Relaxed structures from a DFT study of Re on Co's site at the basal ⟨a⟩ edge dislocation in Co (P63/mmc)

They can include metastable forms and reference structures, such as a clean host or a free molecule. Learned potentials proposed many of the starting structures, and made any amorphous part.

The defect in the dipole's cell (Co743Re, net moment 1230.6 μB), relaxed in RPBE with the first 510 atoms held:
744
Lattice="39.1538 0 0 0.0682 24.4975 2.1788 0 0 8.7151" pbc="T T T"
Co 9.427 5.296 0.511
Co 12.111 5.293 0.528
Co 4.012 5.225 0.642
Co 6.728 5.303 0.561
Co 14.832 5.261 0.603
Co 19.924 0.987 0.742
Co 38.115 0.956 0.746
Co 1.569 1.085 0.725
Co 17.309 1.12 0.718
Co 4.181 1.202 0.7
Co 14.694 1.227 0.691
Co 6.795 1.272 0.68
Co 9.428 1.291 0.673
Co 12.07 1.279 0.676
Co 22.678 4.904 0.705
Co 35.397 4.888 0.71
Co 20.113 5.01 0.694
Co 37.952 4.985 0.704
Co 1.378 5.101 0.686
Co 17.511 5.135 0.667
Co 5.88 9.446 0.857
Co 10.704 9.447 0.927
Co 8.297 9.457 0.914
Co 13.114 9.45 0.887
Co 8.098 3.301 1.234
Co 10.758 3.294 1.22
Co 2.815 3.167 1.345
Co 16.056 3.208 1.316
Co 5.452 3.277 1.287
Co 13.414 3.287 1.257
Co 0.197 3.033 1.391
Co 18.688 3.068 1.37
Co 26.546 6.84 1.409
Co 29.05 6.818 1.407
Co 31.555 6.834 1.409
Co 24.046 6.899 1.417
Co 34.058 6.886 1.416
Co 21.556 6.989 1.432
Co 36.555 6.968 1.428
Co 39.034 7.077 1.449
Co 26.615 10.937 1.364
Co 29.065 10.918 1.356
Co 31.516 10.929 1.363
Co 24.162 10.996 1.392
Co 33.972 10.98 1.388
Co 21.711 11.099 1.433
Co 36.426 11.074 1.426
Co 19.091 7.109 1.463
Co 2.326 7.209 1.496
Co 16.668 7.256 1.538
Co 19.27 11.233 1.478
Co 38.873 11.199 1.466
Co 2.159 11.333 1.507
Co 16.831 11.371 1.524
Co 38.774 15.333 1.453
Co 19.377 15.364 1.459
Co 2.073 15.455 1.482
Co 4.541 15.55 1.504
Co 16.923 15.485 1.489
Co 7.018 15.61 1.521
Co 9.498 15.634 1.53
Co 11.977 15.621 1.527
Co 14.454 15.571 1.511
Co 4.726 7.351 1.606
Co 4.603 11.448 1.552
Co 7.053 11.51 1.598
Co 9.497 11.519 1.625
Co 11.937 11.513 1.614
Co 14.385 11.471 1.573
Co 7.105 7.394 1.748
Co 14.284 7.38 1.679
Co 9.499 7.357 1.81
Co 11.901 7.366 1.789
Co 8.084 5.301 2.708
Co 10.768 5.293 2.689
Co 13.466 5.29 2.739
Co 2.685 5.163 2.847
Co 16.184 5.202 2.819
Co 5.364 5.279 2.782
Co 24.104 8.946 2.848
Co 26.58 8.887 2.831
Co 29.059 8.865 2.824
Co 31.539 8.88 2.83
Co 34.017 8.931 2.846
Co 36.408 13.135 2.837
Co 21.736 13.16 2.842
Co 0.264 1.021 2.915
Co 2.875 1.147 2.892
Co 18.617 1.054 2.909
Co 5.487 1.244 2.867
Co 16.001 1.18 2.883
Co 8.109 1.286 2.854
Co 10.75 1.288 2.852
Co 13.384 1.26 2.861
Co 36.673 4.933 2.886
Co 0.084 5.042 2.875
Co 21.398 4.954 2.88
Co 18.818 5.07 2.862
Co 21.639 9.041 2.872
Co 36.488 9.019 2.867
Co 38.945 9.135 2.894
Co 19.189 9.169 2.905
Co 2.234 9.27 2.934
Co 19.297 13.301 2.887
Co 38.848 13.268 2.879
Co 2.138 13.397 2.919
Co 16.854 13.429 2.932
Co 19.474 17.422 2.902
Co 38.682 17.392 2.898
Co 2 17.507 2.923
Co 17 17.535 2.927
Co 4.494 17.596 2.936
Co 14.507 17.618 2.94
Co 6.996 17.656 2.944
Co 9.501 17.681 2.947
Co 12.005 17.668 2.946
Co 1.774 21.559 2.94
Co 17.234 21.588 2.938
Co 4.356 21.657 2.92
Co 6.929 21.723 2.91
Co 12.077 21.736 2.91
Co 14.652 21.68 2.919
Co 9.502 21.751 2.907
Co 16.754 9.315 2.956
Co 4.665 9.403 2.997
Co 14.325 9.43 3.032
Co 4.591 13.5 2.958
Co 14.402 13.522 2.971
Co 7.047 13.562 2.987
Co 9.499 13.581 2.998
Co 11.949 13.57 2.994
Co 9.501 9.449 3.107
Co 7.091 9.462 3.068
Co 11.908 9.45 3.091
Co 6.774 3.299 3.437
Co 9.428 3.297 3.399
Co 12.088 3.293 3.412
Co 1.503 3.099 3.549
Co 17.375 3.14 3.523
Co 4.133 3.23 3.496
Co 14.736 3.26 3.465
Co 27.841 10.923 3.537
Co 30.29 10.92 3.536
Co 19.995 3.001 3.57
Co 38.051 2.971 3.586
Co 27.798 6.824 3.586
Co 30.302 6.821 3.586
Co 22.799 6.94 3.602
Co 25.295 6.865 3.591
Co 32.807 6.855 3.591
Co 35.308 6.923 3.6
Co 20.319 7.046 3.622
Co 37.798 7.02 3.615
Co 1.109 7.141 3.646
Co 32.744 10.949 3.552
Co 22.936 11.042 3.591
Co 25.389 10.961 3.555
Co 35.2 11.022 3.585
Co 37.65 11.134 3.625
Co 20.49 11.164 3.634
Co 20.598 15.294 3.617
Co 37.553 15.265 3.612
Co 0.845 15.397 3.647
Co 3.142 19.59 3.646
Co 15.861 19.616 3.647
Co 5.689 19.667 3.643
Co 8.231 19.712 3.642
Co 10.772 19.718 3.642
Co 13.314 19.685 3.644
Co 0.411 23.512 3.613
Co 18.601 23.545 3.607
Co 3.012 23.633 3.595
Co 5.606 23.722 3.579
Co 13.402 23.739 3.573
Co 15.998 23.662 3.589
Co 8.2 23.768 3.565
Co 10.802 23.773 3.561
Co 17.873 7.18 3.671
Co 3.531 7.281 3.721
Co 0.939 11.266 3.665
Co 18.051 11.304 3.68
Co 3.38 11.396 3.708
Co 15.61 11.429 3.727
Co 18.152 15.428 3.654
Co 3.305 15.506 3.672
Co 15.69 15.533 3.68
Co 5.779 15.585 3.692
Co 8.258 15.627 3.706
Co 10.738 15.632 3.709
Co 13.216 15.601 3.699
Co 0.583 19.487 3.654
Co 18.421 19.517 3.656
Co 15.473 7.331 3.782
Co 5.828 11.487 3.755
Co 8.277 11.519 3.794
Co 10.717 11.517 3.803
Co 13.16 11.499 3.775
Co 5.916 7.396 3.861
Co 13.095 7.382 3.925
Co 8.299 7.373 3.97
Co 10.701 7.354 3.988
Co 6.728 5.302 4.919
Co 9.427 5.296 4.868
Co 12.111 5.294 4.886
Co 14.694 1.227 5.049
Co 6.795 1.272 5.037
Co 9.428 1.291 5.031
Co 12.07 1.279 5.034
Co 1.378 5.101 5.043
Co 17.511 5.135 5.024
Co 4.011 5.226 4.999
Co 14.831 5.261 4.96
Co 25.342 8.911 5.017
Co 27.82 8.871 5.004
Co 30.299 8.868 5.004
Co 32.779 8.901 5.016
Co 22.87 8.989 5.038
Co 35.254 8.971 5.035
Co 22.956 13.097 4.997
Co 35.186 13.076 4.993
Co 20.517 13.23 5.044
Co 37.628 13.2 5.037
Co 19.924 0.987 5.099
Co 38.115 0.956 5.104
Co 1.569 1.085 5.083
Co 17.309 1.12 5.075
Co 4.181 1.202 5.058
Co 22.678 4.904 5.063
Co 35.397 4.888 5.068
Co 20.113 5.01 5.052
Co 37.952 4.985 5.061
Co 20.412 9.102 5.065
Co 37.719 9.074 5.058
Co 1.014 9.201 5.09
Co 17.97 9.241 5.106
Co 3.45 9.34 5.14
Co 0.915 13.334 5.078
Co 18.077 13.368 5.088
Co 3.363 13.453 5.117
Co 15.628 13.481 5.131
Co 0.76 17.452 5.092
Co 18.241 17.482 5.096
Co 3.245 17.555 5.109
Co 5.744 17.63 5.119
Co 13.257 17.647 5.123
Co 15.755 17.58 5.113
Co 8.248 17.673 5.125
Co 10.753 17.679 5.126
Co 0.477 21.499 5.134
Co 18.531 21.53 5.132
Co 3.067 21.612 5.108
Co 15.941 21.639 5.106
Co 5.642 21.695 5.093
Co 8.215 21.742 5.087
Co 10.789 21.749 5.087
Co 13.364 21.713 5.092
Co 5.88 9.446 5.214
Co 15.539 9.382 5.171
Co 13.114 9.45 5.245
Co 5.819 13.536 5.153
Co 8.274 13.576 5.174
Co 10.724 13.579 5.176
Co 13.175 13.552 5.164
Co 10.704 9.447 5.285
Co 8.297 9.457 5.272
Co 5.452 3.278 5.645
Co 8.099 3.301 5.591
Co 10.759 3.294 5.577
Co 13.414 3.287 5.615
Co 0.197 3.033 5.748
Co 18.688 3.068 5.727
Co 2.815 3.167 5.703
Co 16.056 3.208 5.674
Co 26.615 10.937 5.722
Co 29.065 10.918 5.714
Co 31.516 10.929 5.72
Co 24.162 10.996 5.749
Co 33.972 10.98 5.746
Co 6.902 23.75 5.75
Co 9.5 23.775 5.739
Co 12.103 23.761 5.744
Co 26.546 6.84 5.767
Co 29.05 6.818 5.765
Co 31.555 6.834 5.767
Co 24.046 6.899 5.774
Co 34.058 6.886 5.774
Co 21.556 6.989 5.789
Co 36.555 6.968 5.786
Co 19.091 7.109 5.82
Co 39.034 7.077 5.806
Co 21.711 11.099 5.791
Co 36.426 11.074 5.784
Co 19.27 11.233 5.835
Co 38.873 11.199 5.823
Co 38.774 15.333 5.81
Co 19.377 15.364 5.816
Co 2.073 15.455 5.839
Co 16.923 15.485 5.847
Co 1.865 19.542 5.828
Co 4.416 19.633 5.823
Co 17.138 19.57 5.829
Co 6.96 19.694 5.821
Co 9.501 19.72 5.82
Co 12.043 19.706 5.822
Co 14.587 19.655 5.824
Co 1.712 23.575 5.783
Co 17.298 23.608 5.777
Co 4.309 23.683 5.766
Co 14.7 23.706 5.76
Co 2.326 7.209 5.854
Co 16.668 7.256 5.895
Co 2.159 11.333 5.865
Co 4.603 11.448 5.91
Co 16.831 11.371 5.882
Co 14.385 11.471 5.93
Co 4.541 15.55 5.861
Co 7.018 15.61 5.879
Co 9.498 15.634 5.888
Co 11.977 15.621 5.884
Co 14.454 15.571 5.869
Co 4.726 7.352 5.964
Co 14.284 7.38 6.036
Co 7.053 11.51 5.956
Co 9.497 11.519 5.982
Co 11.937 11.513 5.972
Co 7.105 7.393 6.106
Co 11.901 7.366 6.147
Co 9.498 7.357 6.167
Co 10.768 5.293 7.047
Co 5.364 5.28 7.14
Co 8.084 5.301 7.065
Co 13.467 5.29 7.097
Co 2.875 1.147 7.249
Co 5.487 1.244 7.225
Co 16.001 1.18 7.24
Co 8.109 1.286 7.211
Co 10.75 1.288 7.21
Co 13.385 1.26 7.218
Co 36.673 4.933 7.244
Co 0.084 5.042 7.233
Co 21.398 4.954 7.237
Co 18.818 5.07 7.22
Co 2.685 5.163 7.205
Co 16.184 5.202 7.176
Co 24.104 8.946 7.205
Co 26.58 8.887 7.188
Co 29.059 8.865 7.181
Co 31.539 8.88 7.188
Co 34.017 8.931 7.204
Co 21.639 9.041 7.229
Co 36.488 9.019 7.225
Co 36.408 13.135 7.194
Co 21.736 13.16 7.199
Co 19.297 13.3 7.245
Co 38.848 13.268 7.237
Co 0.264 1.021 7.273
Co 18.617 1.054 7.266
Co 38.945 9.135 7.252
Co 19.189 9.169 7.262
Co 2.234 9.27 7.291
Co 16.754 9.314 7.314
Co 2.138 13.397 7.276
Co 16.854 13.429 7.289
Co 4.591 13.5 7.315
Co 14.402 13.522 7.328
Co 7.047 13.562 7.345
Co 19.474 17.422 7.259
Co 38.682 17.392 7.256
Co 2 17.507 7.28
Co 17.001 17.535 7.285
Co 4.494 17.596 7.293
Co 14.507 17.618 7.297
Co 6.996 17.656 7.302
Co 9.501 17.681 7.305
Co 12.005 17.668 7.304
Co 1.774 21.558 7.298
Co 17.234 21.588 7.296
Co 4.356 21.658 7.278
Co 6.929 21.723 7.268
Co 12.077 21.736 7.267
Co 14.652 21.68 7.276
Co 9.502 21.751 7.265
Co 4.665 9.403 7.354
Co 14.325 9.43 7.389
Co 7.091 9.461 7.426
Co 11.908 9.45 7.449
Co 9.499 13.581 7.356
Co 11.949 13.57 7.351
Co 9.501 9.449 7.464
Co 6.773 3.299 7.794
Co 9.428 3.296 7.756
Co 12.088 3.293 7.769
Co 14.736 3.26 7.823
Co 19.995 3.001 7.927
Co 38.051 2.971 7.944
Co 1.503 3.099 7.906
Co 17.375 3.14 7.881
Co 4.133 3.23 7.853
Co 27.798 6.824 7.944
Co 30.302 6.821 7.944
Co 25.295 6.865 7.948
Co 32.807 6.855 7.948
Co 27.841 10.923 7.894
Co 30.29 10.92 7.894
Co 32.744 10.949 7.909
Co 22.936 11.042 7.948
Co 25.389 10.961 7.912
Co 35.2 11.022 7.943
Co 5.605 23.722 7.937
Co 13.402 23.739 7.93
Co 15.998 23.662 7.947
Co 8.2 23.768 7.922
Co 10.802 23.773 7.919
Co 22.799 6.94 7.959
Co 35.308 6.923 7.958
Co 20.319 7.046 7.98
Co 37.798 7.02 7.973
Co 1.109 7.141 8.003
Co 17.873 7.18 8.028
Co 37.65 11.134 7.982
Co 20.49 11.164 7.992
Co 0.939 11.266 8.022
Co 18.051 11.304 8.037
Co 20.598 15.294 7.975
Co 37.553 15.265 7.969
Co 0.845 15.397 8.005
Co 18.152 15.428 8.011
Co 3.305 15.506 8.03
Co 15.69 15.532 8.037
Co 5.779 15.585 8.049
Co 0.583 19.487 8.012
Co 18.421 19.517 8.013
Co 3.142 19.59 8.003
Co 15.861 19.616 8.005
Co 5.689 19.667 8
Co 8.231 19.712 7.999
Co 10.772 19.718 8
Co 13.314 19.685 8.001
Co 0.411 23.512 7.971
Co 18.601 23.545 7.965
Co 3.012 23.633 7.953
Co 3.531 7.281 8.078
Co 15.473 7.33 8.139
Co 3.38 11.396 8.066
Co 15.61 11.429 8.085
Co 5.828 11.487 8.112
Co 13.16 11.5 8.132
Co 8.258 15.627 8.063
Co 10.738 15.632 8.067
Co 13.216 15.601 8.056
Co 5.916 7.397 8.218
Co 8.276 11.519 8.152
Co 10.717 11.517 8.16
Co 8.298 7.372 8.327
Co 10.701 7.354 8.346
Co 13.095 7.382 8.282
Co 35.186 13.076 9.35
Co 25.342 8.911 9.374
Co 27.82 8.871 9.362
Co 30.299 8.868 9.361
Co 32.779 8.901 9.373
Co 22.87 8.989 9.395
Co 35.254 8.971 9.392
Co 20.412 9.102 9.423
Co 37.719 9.074 9.416
Co 1.014 9.201 9.448
Co 22.956 13.097 9.354
Co 20.517 13.23 9.401
Co 37.628 13.2 9.395
Co 0.915 13.334 9.435
Co 18.077 13.368 9.446
Co 0.76 17.452 9.449
Co 5.642 21.695 9.45
Co 8.215 21.742 9.444
Co 10.789 21.749 9.444
Co 13.364 21.713 9.449
Co 17.97 9.241 9.464
Co 3.45 9.34 9.498
Co 15.539 9.382 9.529
Co 3.363 13.453 9.475
Co 5.819 13.536 9.511
Co 15.628 13.481 9.489
Co 8.274 13.576 9.531
Co 10.724 13.579 9.534
Co 13.175 13.551 9.521
Co 18.241 17.482 9.453
Co 3.245 17.555 9.466
Co 5.744 17.63 9.477
Co 13.257 17.647 9.48
Co 15.755 17.58 9.471
Co 8.248 17.673 9.482
Co 10.753 17.679 9.484
Co 0.477 21.499 9.492
Co 18.531 21.53 9.49
Co 3.066 21.612 9.465
Co 15.941 21.639 9.463
Co 1.712 23.575 10.14
Co 17.298 23.608 10.134
Co 4.309 23.683 10.124
Co 6.902 23.75 10.108
Co 14.7 23.706 10.117
Co 9.5 23.776 10.097
Co 12.103 23.761 10.102
Co 1.865 19.542 10.185
Co 4.416 19.632 10.18
Co 17.138 19.57 10.187
Co 6.96 19.694 10.178
Co 9.501 19.72 10.178
Co 12.043 19.706 10.179
Co 14.587 19.655 10.181
Co 25.226 4.83 0.71
Co 27.769 4.787 0.713
Co 30.311 4.784 0.714
Co 32.853 4.82 0.713
Co 27.725 0.741 0.8
Co 30.326 0.737 0.801
Co 25.126 0.777 0.778
Co 32.923 0.764 0.78
Co 35.517 0.842 0.764
Co 22.528 0.864 0.761
Co 24.246 15.091 1.342
Co 23.879 2.839 1.433
Co 26.454 2.775 1.444
Co 29.031 2.751 1.449
Co 31.607 2.768 1.447
Co 34.179 2.824 1.439
Co 21.294 2.939 1.409
Co 36.756 2.914 1.421
Co 21.816 15.221 1.413
Co 36.335 15.194 1.408
Co 29.077 17.139 2.539
Co 26.678 17.105 2.586
Co 31.477 17.098 2.584
Co 26.628 12.989 2.747
Co 29.07 12.977 2.728
Co 31.513 12.981 2.746
Co 24.3 17.139 2.716
Co 33.855 17.121 2.712
Co 24.178 13.046 2.793
Co 33.963 13.029 2.79
Co 21.909 17.282 2.841
Co 36.247 17.255 2.838
Co 23.827 0.814 2.949
Co 21.227 0.922 2.931
Co 36.815 0.896 2.934
Co 26.498 4.802 2.891
Co 29.04 4.78 2.893
Co 31.582 4.796 2.892
Co 34.125 4.849 2.891
Co 23.953 4.863 2.887
Co 26.422 0.75 2.968
Co 29.025 0.721 2.979
Co 31.628 0.741 2.969
Co 34.22 0.797 2.951
Co 22.459 21.325 3.019
Co 35.705 21.301 3.02
Co 38.329 21.434 2.973
Co 19.834 21.464 2.972
Co 25.096 21.223 3.078
Co 27.736 21.205 3.139
Co 30.431 21.2 3.14
Co 33.07 21.209 3.078
Co 27.871 15.045 3.432
Co 30.278 15.041 3.43
Co 25.456 15.05 3.484
Co 32.693 15.037 3.482
Co 25.167 2.802 3.619
Co 27.744 2.756 3.625
Co 30.318 2.752 3.626
Co 32.893 2.79 3.623
Co 22.589 2.884 3.601
Co 35.466 2.865 3.61
Co 23.03 15.15 3.56
Co 35.12 15.127 3.555
Co 21.212 23.411 3.63
Co 36.957 23.384 3.636
Co 34.497 19.245 3.728
Co 23.66 19.266 3.728
Co 21.009 19.396 3.677
Co 37.149 19.368 3.676
Co 26.44 23.23 3.686
Co 29.087 23.21 3.679
Co 31.735 23.221 3.687
Co 23.826 23.296 3.658
Co 34.347 23.277 3.661
Co 26.383 19.199 3.804
Co 29.08 19.206 3.831
Co 31.775 19.19 3.804
Co 27.877 17.135 4.727
Co 30.278 17.131 4.726
Co 25.489 17.108 4.82
Co 32.666 17.096 4.817
Co 25.404 13.01 4.948
Co 27.849 12.98 4.912
Co 30.291 12.976 4.911
Co 32.737 12.997 4.946
Co 23.109 17.206 4.966
Co 35.047 17.183 4.962
Co 27.721 0.736 5.15
Co 25.124 0.773 5.136
Co 32.925 0.761 5.138
Co 35.516 0.841 5.122
Co 22.529 0.863 5.119
Co 25.226 4.829 5.068
Co 27.77 4.787 5.07
Co 30.311 4.784 5.071
Co 32.853 4.819 5.07
Co 37.458 17.326 5.054
Co 20.698 17.354 5.057
Co 30.33 0.731 5.15
Co 34.389 21.243 5.228
Co 23.775 21.263 5.227
Co 21.143 21.395 5.173
Co 37.02 21.367 5.174
Co 26.409 21.203 5.281
Co 29.083 21.203 5.301
Co 31.757 21.194 5.281
Co 26.667 15.044 5.631
Co 29.074 15.044 5.6
Co 31.482 15.036 5.629
Co 24.245 15.089 5.7
Co 33.904 15.071 5.696
Co 29.031 2.748 5.805
Co 23.88 2.838 5.79
Co 26.456 2.775 5.8
Co 31.606 2.767 5.803
Co 34.178 2.822 5.796
Co 21.295 2.939 5.766
Co 36.756 2.914 5.778
Co 21.816 15.221 5.77
Co 36.335 15.195 5.765
Co 38.448 19.429 5.841
Co 19.71 19.459 5.843
Co 22.52 23.348 5.823
Co 35.651 23.324 5.827
Co 38.261 23.447 5.803
Co 19.906 23.478 5.797
Co 25.021 19.216 5.946
Co 33.137 19.201 5.947
Co 22.323 19.331 5.876
Co 35.834 19.306 5.876
Co 27.763 23.211 5.859
Co 30.411 23.207 5.859
Co 33.04 23.24 5.853
Co 25.134 23.254 5.851
Co 27.739 19.199 6.005
Co 30.42 19.194 6.005
Co 26.68 17.122 6.939
Co 29.078 17.127 6.891
Co 31.476 17.114 6.938
Co 26.628 12.989 7.105
Co 29.07 12.978 7.086
Co 31.513 12.981 7.104
Co 33.963 13.03 7.148
Co 24.301 17.135 7.074
Co 33.855 17.118 7.07
Co 26.498 4.803 7.248
Co 29.04 4.779 7.249
Co 31.582 4.797 7.249
Co 34.125 4.85 7.248
Co 23.953 4.863 7.244
Co 24.179 13.047 7.151
Co 21.909 17.281 7.199
Co 36.247 17.255 7.196
Co 29.025 0.724 7.332
Co 23.827 0.815 7.307
Co 26.418 0.76 7.317
Co 31.632 0.752 7.319
Co 34.22 0.798 7.309
Co 21.227 0.922 7.288
Co 36.815 0.896 7.292
Co 38.329 21.434 7.331
Co 19.834 21.464 7.329
Co 25.098 21.223 7.433
Co 27.74 21.201 7.448
Co 30.426 21.197 7.448
Co 33.068 21.208 7.434
Co 22.459 21.325 7.379
Co 35.704 21.3 7.38
Co 27.871 15.045 7.789
Co 30.278 15.041 7.788
Co 32.69 15.042 7.838
Co 25.459 15.055 7.841
Co 23.03 15.148 7.917
Co 35.12 15.126 7.913
Co 25.167 2.804 7.977
Co 27.743 2.757 7.984
Co 30.319 2.753 7.985
Co 32.893 2.793 7.981
Co 22.588 2.885 7.958
Co 35.466 2.865 7.967
Co 21.01 19.396 8.034
Co 37.148 19.368 8.034
Co 26.453 23.225 8.039
Co 29.087 23.214 8.034
Co 31.721 23.216 8.04
Co 23.828 23.294 8.017
Co 34.344 23.275 8.02
Co 21.213 23.411 7.988
Co 36.956 23.383 7.993
Co 34.493 19.243 8.086
Co 23.663 19.264 8.086
Co 26.389 19.209 8.16
Co 29.079 19.188 8.184
Co 31.768 19.2 8.161
Co 27.878 17.132 9.084
Co 30.277 17.128 9.083
Co 25.49 17.113 9.177
Co 32.665 17.101 9.173
Co 25.403 13.011 9.305
Co 27.85 12.979 9.269
Co 30.29 12.976 9.269
Co 32.737 12.998 9.303
Co 23.11 17.206 9.324
Co 35.046 17.183 9.32
Co 37.458 17.325 9.411
Co 20.697 17.354 9.414
Co 21.142 21.395 9.531
Co 37.021 21.367 9.532
Co 26.41 21.208 9.631
Co 31.755 21.199 9.632
Co 34.386 21.243 9.586
Co 23.779 21.263 9.586
Re 29.083 21.229 9.66
Co 26.666 15.041 9.988
Co 29.074 15.046 9.96
Co 31.483 15.034 9.986
Co 33.904 15.073 10.053
Co 22.325 19.331 10.233
Co 35.833 19.306 10.233
Co 38.447 19.429 10.199
Co 19.71 19.459 10.2
Co 27.738 23.24 10.238
Co 30.436 23.235 10.239
Co 33.039 23.243 10.209
Co 22.521 23.348 10.18
Co 25.135 23.257 10.207
Co 35.65 23.324 10.184
Co 38.261 23.447 10.16
Co 19.906 23.478 10.154
Co 25.026 19.219 10.307
Co 33.13 19.204 10.308
Co 27.717 19.182 10.374
Co 30.441 19.178 10.375
